Relaxed structures: Cc BiScO3(010) on Ia-3 La2O3(110)

1 cell of BiScO3(010) on 1 of La2O3(110), with [100] along [1-1-1]; the film is strained by −0.2% and −3.1% in the plane and +1.6% along its normal. The learned potential PET-MAD placed the film on the substrate, for up to three pairs of terminations. DFT then relaxed up to 6 Å on each side of the interface, with the rest of the substrate held and the rest of the film rigid, and the same atoms of each slab alone.

The interface (28 Bi, 40 La, 144 O and 28 Sc atoms), relaxed in r2SCAN+rVV10:
240
Lattice="9.8162 0 0 -3.2721 9.2548 0 0 0 53.76" pbc="T T F"
La 1.867 5.608 7.143
O 5.573 0.933 7.194
O 5.866 8.563 7.239
O 4.21 5.542 7.326
La 4.71 3.201 7.383
O -0.43 5.976 7.434
La -1.835 7.83 7.35
La 7.859 1.274 7.545
O 2.182 3.456 7.546
O 6.941 3.511 7.641
La 4.751 7.072 8.941
O -0.828 9.176 8.859
O 2.235 6.875 9.023
O -0.577 2.401 9.168
La -1.573 4.601 9.164
La 1.604 9.248 9.215
O 7.155 6.83 9.264
O 7.274 0.117 9.511
La 1.767 2.192 9.476
O 4.268 2.349 9.496
O 7.106 3.474 11.087
O 4.337 5.976 11.076
La -1.453 7.955 11.055
O -0.543 5.659 11.197
La 8.341 1.429 11.252
O 2.224 3.686 11.325
La 1.822 6.041 11.253
O 0.886 0.883 11.404
O 0.866 8.359 11.389
La 4.739 3.617 11.462
O 4.167 9.246 12.934
La 7.994 4.759 13.005
O -2.488 7.166 13.023
O 4.056 2.019 13.144
La 1.636 2.314 13.234
La 4.908 6.941 13.234
O -0.784 2.609 13.323
O 2.488 6.716 13.444
O 5.649 4.636 13.534
La 1.822 9.123 13.462
La 8.367 1.025 15.009
O 2.377 3.726 15.08
O -0.895 5.52 15.095
O 1.041 0.953 15.17
La 4.722 3.207 15.237
La -1.823 7.834 15.237
O 0.551 8.241 15.305
O 5.993 1.169 15.395
O 5.503 7.937 15.38
La 1.45 5.916 15.466
O 5.76 4.558 16.941
O 8.775 2.271 17.03
La 1.45 2.446 17.013
La 4.908 0 17.241
La -1.636 4.627 17.241
O 2.721 7.071 17.152
O 3.823 2.184 17.331
O 0.784 4.697 17.541
La 5.095 6.809 17.47
O -2.231 6.984 17.452
La 5.095 3.339 19.017
O 1.041 1.318 19.102
O 0.551 8.085 19.087
O 5.993 1.014 19.177
La 8.367 1.421 19.245
La 1.822 6.048 19.245
O 5.503 8.302 19.313
O 7.439 3.735 19.388
O 4.167 5.529 19.402
La -1.823 8.23 19.473
La 4.726 0.131 20.946
O 4.083 2.513 21.03
O 0.982 4.578 20.992
O 7.353 6.7 21.215
La 4.905 7.009 21.248
La 1.59 2.293 21.32
O 8.921 2.011 21.389
La -1.377 4.498 21.442
O 2.473 7.163 21.396
O 2.347 0.025 21.559
O 5.897 0.673 22.839
La 1.928 5.522 23.068
O 4.421 5.586 23.102
La 4.915 3.214 23.222
O 7.165 3.872 23.237
La -1.728 7.981 23.277
O 5.747 8.437 23.283
O 2.619 3.303 23.382
O -0.356 6.139 23.464
La 8.017 1.393 23.608
O -0.068 3.046 23.784
O 2.719 0.2 24.782
La 1.733 8.953 24.841
O 5.856 1.877 25.027
La 5.021 6.925 24.994
La 1.565 2.244 25.124
La -1.369 4.721 25.074
O 2.602 6.405 25.43
O 3.982 8.876 25.834
O 7.26 6.914 26.01
O 6.135 4.46 26.163
O 8.415 2.58 26.348
O 0.842 4.388 26.338
O 3.528 2.837 26.466
Bi 6.319 2.501 26.918
Bi 2.833 4.957 27.086
O 1.463 9.182 27.257
O 4.646 6.655 27.422
O 1.207 1.786 27.644
Sc 6.473 5.841 27.643
Sc 3.328 8.199 27.636
Sc 3.258 1.289 27.741
Sc -0.131 3.34 27.821
Bi 0.009 7.076 27.87
Bi 6.575 9.091 28.01
O -1.344 5.121 28.075
O -0.96 8.855 28.611
O 2.09 6.792 28.69
O 4.375 9.144 29.02
O 6.828 7.222 29.184
O 6.039 4.498 29.288
O 8.468 2.746 29.356
O 1.144 4.108 29.356
O 3.573 2.217 29.492
O 0.297 0.523 30.137
O -0.222 6.722 30.082
Bi 7.998 4.644 30.182
Sc 8.112 1.166 30.549
Sc 1.613 5.787 30.487
Bi 1.684 2.403 30.573
Sc 4.863 3.476 30.561
Sc -1.693 8.104 30.557
Bi 4.955 7.049 30.91
O 6.155 1.875 31.014
O 3.505 5.008 30.966
Bi 1.55 9.212 30.953
O 2.76 0.017 31.786
O 2.084 7.3 31.846
O 6.974 7.096 31.919
O 4.434 8.915 31.912
O 8.586 2.408 32.217
O 3.651 2.681 32.175
O 6.008 4.266 32.219
O 1.132 4.553 32.24
O 5.155 0.43 33.109
Bi 3.16 4.562 33.137
O 4.559 6.536 33.106
Bi 6.577 2.387 33.153
Sc 3.215 1.164 33.502
Sc -0.049 3.476 33.522
Sc 6.489 5.792 33.516
Sc 3.225 8.104 33.495
O 1.286 1.909 33.911
O -1.392 5.057 33.91
Bi 0.039 7.01 33.864
Bi 6.433 9.189 33.881
O 2.046 7.037 34.803
O 6.917 7.308 34.848
O -0.537 8.889 34.793
O 4.405 9.186 34.775
O 8.559 2.681 35.116
O 3.678 2.408 35.159
O 1.1 4.266 35.161
O 6.04 4.553 35.182
O -0.349 6.536 36.048
O 0.246 0.43 36.05
Bi 1.669 2.387 36.094
Bi 8.068 4.562 36.079
Sc 8.123 1.164 36.444
Sc -1.683 8.104 36.437
Sc 4.859 3.476 36.464
Sc 1.581 5.792 36.457
Bi 4.947 7.01 36.806
Bi 1.524 9.189 36.822
O 6.194 1.909 36.853
O 3.516 5.057 36.851
O 6.954 7.037 37.745
O 4.371 8.889 37.735
O -0.503 9.186 37.716
O 2.009 7.308 37.789
O 8.586 2.408 38.101
O 3.651 2.681 38.058
O 6.008 4.266 38.102
O 1.132 4.553 38.123
O 5.155 0.43 38.992
Bi 6.577 2.387 39.036
Bi 3.16 4.562 39.02
O 4.559 6.536 38.99
Sc 3.215 1.164 39.385
Sc -0.049 3.476 39.405
Sc 6.489 5.792 39.399
Sc 3.225 8.104 39.379
Bi 0.039 7.01 39.748
O 1.286 1.909 39.794
O -1.392 5.057 39.793
Bi 6.433 9.189 39.764
O 2.046 7.037 40.686
O 6.917 7.308 40.731
O -0.537 8.889 40.676
O 4.405 9.186 40.658
O 3.678 2.408 41.042
O 8.559 2.681 40.999
O 1.1 4.266 41.044
O 6.04 4.553 41.065
O 0.195 0.379 41.921
Bi 8.065 4.555 41.916
O -0.394 6.504 41.878
Bi 1.686 2.356 42.017
Sc 8.111 1.156 42.299
Sc -1.668 8.118 42.292
Sc 4.819 3.478 42.396
Sc 1.509 5.806 42.352
O 3.519 5.219 42.739
Bi 4.945 7.044 42.674
Bi 4.867 0.019 42.816
O 6.34 2.194 42.82
O 3.92 8.847 43.365
O 2.664 0.143 43.45
O 7.055 7.024 43.672
O 3.463 2.761 43.828
O 1.574 7.353 43.828
O 8.805 2.153 43.968
O 1.139 4.603 43.999
O 5.564 4.249 44.424
O 4.573 6.689 44.804
O 5.107 0.61 44.907
Bi 3.351 4.708 44.884
Bi 6.827 2.422 45.009
Sc 0.06 3.379 45.093
Sc 3.01 1.156 45.152
Sc 6.708 5.785 45.254
Sc 3.288 8.27 45.396
O 8.11 4.315 45.597
Bi 0.287 6.98 45.697
Bi -3.167 8.976 45.739
O 1.387 2.139 45.845
O 7.912 0.211 46.22
O -0.53 8.789 46.256
O 2.136 7.111 46.528
O 6.771 7.13 46.643

The strained slab of Cc BiScO3(010) alone (28 Bi, 84 O and 28 Sc atoms), relaxed in r2SCAN+rVV10:
140
Lattice="9.8162 0 0 -3.2721 9.2548 0 0 0 33.6" pbc="T T F"
O 3.533 2.575 6.618
O 8.693 2.501 6.733
O 6.051 4.204 6.992
O 1.408 4.865 7.079
O 4.647 6.769 7.428
Bi 6.845 2.394 7.573
Bi 3.407 4.391 7.572
O 1.585 9.009 7.667
Sc 0.039 3.658 7.865
Sc 3.435 1.206 7.985
Sc 6.318 5.818 8.093
Sc 3.323 8.042 8.148
Bi 0.273 7.067 8.25
Bi 0.08 0.097 8.359
O 1.313 2.078 8.439
O -1.399 5.268 8.352
O -0.952 8.913 8.848
O 7.697 0.022 9.213
O 2.264 6.838 9.309
O 8.143 2.77 9.428
O 6.757 7.414 9.4
O 3.786 2.433 9.572
O 5.979 4.786 9.8
O 0.681 4.237 9.888
Bi -1.654 4.684 10.44
O -0.194 6.837 10.431
O 0.245 0.616 10.493
Bi 1.688 2.423 10.578
Sc -1.705 8.149 10.836
Sc 8.06 1.212 10.885
Sc 4.892 3.514 10.959
Sc 1.583 5.799 10.964
O 3.487 5.033 11.33
Bi 4.985 6.997 11.251
Bi 1.546 9.185 11.346
O 6.152 1.897 11.363
O 2.751 0.021 12.114
O 6.991 7.096 12.205
O 4.337 8.912 12.152
O 1.986 7.303 12.313
O 3.666 2.692 12.529
O 8.601 2.419 12.571
O 6.024 4.277 12.573
O 1.148 4.564 12.594
O 5.17 0.441 13.463
Bi 6.592 2.398 13.507
Bi 3.175 4.573 13.491
O 4.574 6.547 13.46
Sc 3.24 8.114 13.849
Sc 3.231 1.175 13.856
Sc -0.034 3.487 13.876
Sc 6.505 5.803 13.87
Bi 0.054 7.021 14.218
Bi 6.448 9.2 14.235
O 1.302 1.92 14.265
O -1.377 5.068 14.264
O -0.522 8.9 15.147
O 4.42 9.197 15.129
O 2.061 7.048 15.157
O 6.933 7.319 15.201
O 3.693 2.419 15.513
O 8.574 2.692 15.47
O 1.115 4.277 15.514
O 6.056 4.564 15.536
O 0.262 0.441 16.404
Bi 1.684 2.398 16.448
Bi 8.083 4.573 16.433
O -0.334 6.547 16.402
Sc 8.139 1.175 16.798
Sc 4.874 3.487 16.817
Sc 1.596 5.803 16.811
Sc -1.668 8.114 16.791
O 6.21 1.92 17.207
O 3.531 5.068 17.205
Bi 4.962 7.021 17.16
Bi 1.54 9.2 17.176
O 6.969 7.048 18.099
O 2.024 7.319 18.143
O 4.386 8.9 18.089
O -0.488 9.197 18.07
O 3.666 2.692 18.412
O 8.601 2.419 18.455
O 6.024 4.277 18.456
O 1.148 4.564 18.477
O 5.17 0.441 19.346
O 4.574 6.547 19.344
Bi 6.592 2.398 19.39
Bi 3.175 4.573 19.374
Sc 3.231 1.175 19.739
Sc 3.24 8.114 19.732
Sc -0.034 3.487 19.759
Sc 6.505 5.803 19.753
O 1.302 1.92 20.148
O -1.377 5.068 20.147
Bi 0.054 7.021 20.102
Bi 6.448 9.2 20.118
O 2.061 7.048 21.04
O -0.522 8.9 21.03
O 4.42 9.197 21.012
O 6.933 7.319 21.085
O 3.693 2.419 21.396
O 8.574 2.692 21.353
O 1.115 4.277 21.398
O 6.056 4.564 21.419
O -0.378 6.515 22.232
O 0.21 0.39 22.275
Bi 8.08 4.566 22.27
Bi 1.701 2.367 22.37
Sc -1.653 8.129 22.646
Sc 8.126 1.167 22.653
Sc 4.835 3.489 22.75
Sc 1.524 5.817 22.706
Bi 4.961 7.055 23.028
O 3.534 5.23 23.093
Bi 4.883 0.03 23.17
O 6.355 2.205 23.174
O 3.935 8.858 23.719
O 2.679 0.154 23.804
O 7.07 7.035 24.025
O 3.478 2.772 24.182
O 1.589 7.364 24.182
O 8.821 2.164 24.322
O 1.154 4.614 24.353
O 5.579 4.26 24.778
Bi 3.367 4.719 25.238
O 4.589 6.7 25.157
O 5.122 0.621 25.261
Bi 6.842 2.433 25.363
Sc 0.075 3.39 25.447
Sc 3.026 1.167 25.506
Sc 6.724 5.796 25.608
Sc 3.303 8.281 25.75
O 8.125 4.326 25.951
Bi 0.303 6.99 26.051
Bi -3.152 8.986 26.092
O 1.402 2.15 26.199
O 7.927 0.223 26.574
O -0.515 8.8 26.61
O 2.152 7.122 26.882
O 6.787 7.141 26.997

The interface (28 Bi, 40 La, 144 O and 28 Sc atoms), relaxed in r2SCAN+rVV10:
240
Lattice="9.8162 0 0 -3.2721 9.2548 0 0 0 53.76" pbc="T T F"
La 4.711 0.272 7.149
O 0.89 4.561 7.093
O 4.1 2.507 7.161
O 7.115 6.402 7.293
La 1.665 2.4 7.38
La 4.948 6.988 7.354
O 2.652 7.501 7.372
La -1.365 4.477 7.539
O -0.659 2.122 7.63
O 2.568 0.045 7.704
La 1.816 5.771 8.869
O 5.628 8.332 9.036
O 5.627 0.937 9.122
O 4.325 5.663 9.076
La -1.796 7.83 9.159
La 4.753 3.272 9.256
O 2.262 3.368 9.401
O 7.13 3.611 9.351
O -0.551 5.779 9.353
La 8.031 1.32 9.467
O 2.236 6.903 11.016
La 4.723 7.082 11.048
O -0.788 9.168 10.951
O -0.532 2.456 11.174
La 4.898 0.006 11.254
La -1.616 4.638 11.254
O 7.094 6.813 11.304
O 7.343 0.053 11.546
La 1.826 2.185 11.464
O 4.312 2.358 11.463
La -1.45 7.966 13.005
O 7.095 3.458 13.076
O 4.314 5.945 13.091
La 8.367 1.421 13.233
O -0.551 5.642 13.165
La 1.822 6.048 13.233
O 2.231 3.675 13.301
O 0.895 0.901 13.391
O 0.895 8.362 13.376
La 4.722 3.602 13.462
O 4.167 9.246 14.937
La 7.994 4.759 15.009
O -2.488 7.166 15.026
O 4.056 2.019 15.147
La 1.636 2.314 15.237
La 4.908 6.941 15.237
O -0.784 2.609 15.327
O 2.488 6.716 15.448
O 5.649 4.636 15.537
La 1.822 9.123 15.465
La 8.367 1.025 17.012
O 2.377 3.726 17.083
O -0.895 5.52 17.098
O 1.041 0.953 17.173
La 4.722 3.207 17.241
La -1.823 7.834 17.241
O 0.551 8.241 17.309
O 5.993 1.169 17.398
O 5.503 7.937 17.384
La 1.45 5.916 17.469
O 5.76 4.558 18.944
O 8.775 2.271 19.034
La 1.45 2.446 19.016
La 4.908 0 19.244
La -1.636 4.627 19.244
O 2.721 7.071 19.155
O 3.823 2.184 19.334
O 0.784 4.697 19.545
La 5.095 6.809 19.473
O -2.231 6.984 19.455
O 6.01 1.054 21.025
La 5.13 3.355 21.006
O 0.6 8.073 21.099
O 5.535 8.349 21.148
O 1.076 1.398 21.212
La 1.84 6.046 21.201
La 8.334 1.481 21.412
O 4.172 5.556 21.38
La -1.808 8.277 21.438
O 7.48 3.826 21.511
La 4.871 0.173 22.961
O 3.974 2.634 23.039
O 1.004 4.713 23.135
La 5.067 7.007 23.129
O -2.249 6.611 23.174
La 1.683 2.214 23.328
O 2.665 7.336 23.344
O 2.548 0.013 23.47
O -0.593 2.426 23.494
La -1.315 4.548 23.722
O 6.504 1.557 23.825
O 6.171 8.896 23.941
O 4.586 5.464 24.857
La 2.139 5.709 24.872
La 5.15 3.284 24.994
La -1.757 8.054 25.057
La 8.229 1.14 25.191
O -0.246 6.062 25.834
O 7.463 3.411 25.927
O 2.834 3.483 26.05
O 1.084 1.041 26.323
O 0.285 8.829 26.29
O 6.228 0.863 26.735
O 5.31 8.296 26.773
O 2.315 6.496 27.184
Bi 2.983 1.387 27.254
Sc 0.307 7.143 27.459
O 5.177 3.797 27.577
Sc 6.75 2.535 27.746
Sc 3.407 4.73 27.741
Sc 0.087 0.134 27.901
Bi 3.494 8.358 27.886
Bi 6.5 5.812 27.956
O -1.771 7.791 27.996
Bi -0.016 3.825 28.07
O 8.704 1.784 28.19
O 7.655 4.133 28.791
O 4.52 6.09 28.93
O 2.302 3.775 29.026
O -0.086 5.804 29.097
O 1.562 0.949 29.237
O 0.76 8.477 29.238
O 5.559 8.769 29.545
O 6.342 1.482 29.567
Bi -1.211 8.226 30.084
O -0.067 3.3 30.248
O 6.956 6.288 30.152
Bi 8.289 1.405 30.5
Sc 1.855 2.519 30.613
Sc -1.412 4.901 30.629
Sc 5.109 0.234 30.662
Sc 5.133 7.134 30.684
Bi 5.156 3.726 31.031
Bi 1.767 5.908 30.977
O 3.797 1.807 31.071
O 3.179 7.904 31.051
O 7.236 3.712 31.856
O 2.335 4.035 31.934
O -0.251 5.921 31.944
O 4.684 5.634 32.002
O 6.327 1.012 32.249
O 1.391 1.285 32.292
O 5.573 8.396 32.314
O 0.697 8.682 32.293
Bi 3.401 1.306 33.227
O 4.823 3.263 33.183
O 2.146 6.412 33.181
Bi 3.545 8.386 33.211
Sc 0.21 0.217 33.596
Sc 6.762 2.529 33.576
Sc 3.48 4.845 33.569
Sc 0.216 7.156 33.59
Bi 6.666 5.938 33.938
O 8.691 1.784 33.986
Bi 0.272 3.759 33.955
O -1.719 7.891 33.984
O 2.3 3.762 34.849
O 7.242 4.059 34.867
O -0.212 5.64 34.922
O 4.659 5.911 34.877
O 1.418 1.012 35.191
O 6.299 1.285 35.233
O 5.605 8.682 35.235
O 0.665 8.396 35.256
O -0.086 3.263 36.125
O 7.054 6.412 36.122
Bi 8.309 1.306 36.169
Bi -1.363 8.386 36.153
Sc 5.118 0.217 36.538
Sc 1.854 2.529 36.518
Sc -1.428 4.845 36.511
Sc 5.124 7.156 36.531
O 3.783 1.784 36.927
Bi 5.181 3.759 36.897
Bi 1.758 5.938 36.88
O 3.189 7.891 36.925
O 7.208 3.762 37.791
O 2.334 4.059 37.809
O -0.249 5.911 37.819
O 4.696 5.64 37.863
O 6.327 1.012 38.132
O 1.391 1.285 38.175
O 5.573 8.396 38.197
O 0.697 8.682 38.176
Bi 3.401 1.306 39.11
O 4.823 3.263 39.066
O 2.146 6.412 39.064
Bi 3.545 8.386 39.094
Sc 0.21 0.217 39.479
Sc 6.762 2.529 39.46
Sc 3.48 4.845 39.453
Sc 0.216 7.156 39.473
Bi 0.272 3.759 39.838
Bi 6.666 5.938 39.822
O 8.691 1.784 39.869
O -1.719 7.891 39.867
O 2.3 3.762 40.732
O 7.242 4.059 40.751
O -0.212 5.64 40.805
O 4.659 5.911 40.76
O 1.418 1.012 41.074
O 6.299 1.285 41.116
O 0.665 8.396 41.139
O 5.605 8.682 41.118
O -0.034 3.314 41.995
O 7.099 6.444 41.952
Bi -1.36 8.393 41.99
Bi 8.291 1.337 42.091
Sc 1.866 2.538 42.373
Sc -1.443 4.83 42.366
Sc 5.197 7.142 42.426
Sc 5.158 0.215 42.47
Bi 1.76 5.905 42.748
O 3.186 7.729 42.813
O 3.638 1.499 42.895
Bi 5.11 3.674 42.89
O 2.785 4.101 43.439
O 7.313 3.55 43.524
O -0.35 5.924 43.746
O 6.514 0.932 43.902
O 5.131 5.595 43.902
O 1.172 1.54 44.042
O 5.566 8.345 44.073
O 1.141 8.699 44.498
O 2.132 6.26 44.878
O 4.87 3.083 44.981
Bi 3.354 8.24 44.958
Bi 3.15 1.272 45.083
Sc 0.101 0.315 45.167
Sc 6.967 2.538 45.226
Sc -0.003 7.163 45.328
Sc 3.417 4.678 45.471
O -1.405 8.633 45.671
Bi 0.056 3.973 45.813
Bi 6.418 5.969 45.771
O 8.591 1.555 45.919
O 2.065 3.482 46.294
O 7.235 4.159 46.33
O 4.569 5.837 46.602
O -0.066 5.818 46.718
